Relaxed structures from a DFT study of atomic C adsorbed on Al/Co-terminated CoAl(110)

They can include metastable forms and reference structures, such as a clean host or a free molecule. Learned potentials proposed many of the starting structures, and made any amorphous part.

A slab (Al32CCo32), relaxed in rev-vdW-DF2 with the first 32 atoms held:
65
Lattice="9.8332 0 0 -3.2777 9.2708 0 0 0 20" pbc="T T F"
Al 0 0 6
Co 2.458 0 6
Al 4.917 0 6
Co 7.375 0 6
Co -0.819 2.318 6
Al 1.639 2.318 6
Co 4.097 2.318 6
Al 6.555 2.318 6
Al -1.639 4.635 6
Co 0.819 4.635 6
Al 3.278 4.635 6
Co 5.736 4.635 6
Co -2.458 6.953 6
Al 0 6.953 6
Co 2.458 6.953 6
Al 4.917 6.953 6
Co 0.819 1.159 8.007
Al 3.278 1.159 8.007
Co 5.736 1.159 8.007
Al 8.194 1.159 8.007
Al 0 3.477 8.007
Co 2.458 3.477 8.007
Al 4.917 3.477 8.007
Co 7.375 3.477 8.007
Co -0.819 5.794 8.007
Al 1.639 5.794 8.007
Co 4.097 5.794 8.007
Al 6.555 5.794 8.007
Al -1.639 8.112 8.007
Co 0.819 8.112 8.007
Al 3.278 8.112 8.007
Co 5.736 8.112 8.007
Al 0.001 -0.001 10.015
Al 4.936 0.027 9.985
Co -0.819 2.317 10
Al 1.639 2.317 10.015
Co 4.097 2.318 10
Al 6.556 2.317 10.022
Al 3.277 4.635 10.015
Co 5.735 4.635 10
Al 8.175 4.606 9.984
Co 0.798 4.653 10.033
Co -2.434 6.938 10.033
Al 0 6.952 9.971
Co 2.434 6.967 10.033
Al 4.917 6.953 10.015
Co -0.797 9.252 10.033
Co 4.098 9.27 10
Co 0.819 1.16 11.937
Co 5.731 1.151 11.94
Co 2.459 3.474 11.937
Co 7.38 3.483 11.941
Co 4.099 5.793 11.937
Co 5.734 8.112 11.937
Co -0.819 5.793 11.988
Co 0.82 8.112 11.988
Al 3.263 1.185 12.147
Al 8.195 1.158 12.148
Al 0.015 3.449 12.147
Al 4.917 3.476 12.148
Al 6.526 5.799 12.146
Al 3.308 8.106 12.146
Al 1.706 5.748 12.182
Al -1.705 8.159 12.183
C 0 6.954 12.981

A slab (Al32CCo32), relaxed in rev-vdW-DF2 with the first 32 atoms held:
65
Lattice="9.8332 0 0 -3.2777 9.2708 0 0 0 20" pbc="T T F"
Al 0 0 6
Co 2.458 0 6
Al 4.917 0 6
Co 7.375 0 6
Co -0.819 2.318 6
Al 1.639 2.318 6
Co 4.097 2.318 6
Al 6.555 2.318 6
Al -1.639 4.635 6
Co 0.819 4.635 6
Al 3.278 4.635 6
Co 5.736 4.635 6
Co -2.458 6.953 6
Al 0 6.953 6
Co 2.458 6.953 6
Al 4.917 6.953 6
Co 0.819 1.159 8.007
Al 3.278 1.159 8.007
Co 5.736 1.159 8.007
Al 8.194 1.159 8.007
Al 0 3.477 8.007
Co 2.458 3.477 8.007
Al 4.917 3.477 8.007
Co 7.375 3.477 8.007
Co -0.819 5.794 8.007
Al 1.639 5.794 8.007
Co 4.097 5.794 8.007
Al 6.555 5.794 8.007
Al -1.639 8.112 8.007
Co 0.819 8.112 8.007
Al 3.278 8.112 8.007
Co 5.736 8.112 8.007
Al 0.022 0.008 9.993
Al 4.949 0.019 10.025
Co 7.398 0.031 10
Co -0.819 2.318 9.976
Al 1.639 2.294 9.993
Co 4.097 2.318 10.007
Al 6.555 2.34 9.993
Co 0.797 4.603 9.999
Al 3.244 4.616 10.025
Al 8.172 4.628 9.993
Co 5.696 4.664 10.025
Al -0.007 6.916 10.025
Co -2.458 6.954 10.007
Co 2.459 6.954 10.047
Al 4.924 6.991 10.026
Co -0.78 9.243 10.024
Co 0.875 1.12 11.923
Co 5.763 1.277 11.934
Co 2.431 3.359 11.934
Co 7.319 3.515 11.924
Co -0.922 5.73 11.934
Co 3.933 5.91 11.94
Co 0.983 7.998 11.94
Co 5.839 8.177 11.933
Al 8.267 1.26 12.131
Al -0.071 3.377 12.133
C 2.458 6.955 12.078
Al 3.33 1.102 12.156
Al 4.863 3.534 12.157
Al 6.483 5.824 12.154
Al -1.566 8.083 12.156
Al 1.364 5.408 12.385
Al 3.554 8.5 12.39
